Relaxed point defects in SiMg14Te16 (Cmm2)

Each is one defect in a periodic cell, named by the atoms that it adds and removes. Nearby atoms may have rearranged, and its site needn't be the most stable one. Unless it was free, the lattice is the bulk crystal's, which may come from another functional.

One interstitial Ag atom (AgMg14SiTe16, net moment 1 μB), relaxed in r2SCAN+rVV10 with the lattice free:
32
Lattice="0.0024 -0.0006 12.8211 -9.0833 0.0019 -12.823 -13.6225 -9.1048 -12.8235" pbc="T T T"
Te -20.36 -9.029 -17.619
Mg -15.856 -6.754 -16.016
Te -18.089 -6.691 -14.431
Ag -18.066 -9.022 -12.926
Mg -13.55 -4.462 -12.807
Te -20.4 -9.027 -11.306
Te -15.755 -9.03 -11.292
Te -11.281 -4.477 -11.21
Mg -15.777 -6.761 -9.638
Mg -11.316 -6.767 -9.642
Mg -11.238 -2.191 -9.637
Te -18.089 -6.79 -8.073
Te -13.545 -6.741 -7.988
Te -9.006 -2.21 -7.987
Mg -18.09 -9.028 -6.414
Mg -13.548 -9.029 -6.399
Mg -9.007 -4.523 -6.427
Mg -13.547 -4.427 -6.429
Te -15.82 -9.029 -4.799
Te -11.278 -4.476 -4.811
Te -6.737 -4.475 -4.81
Mg -11.24 -6.755 -3.191
Mg -11.313 -2.197 -3.193
Mg -6.699 -2.198 -3.189
Te -4.464 -2.256 -1.605
Te -13.548 -6.816 -1.545
Te -9.007 -2.134 -1.543
Mg -9.008 -4.487 0.016
Si -13.54 -9.028 0.051
Te -6.737 -4.477 1.612
Mg -6.774 -2.186 3.179
Te -4.467 -2.161 4.751
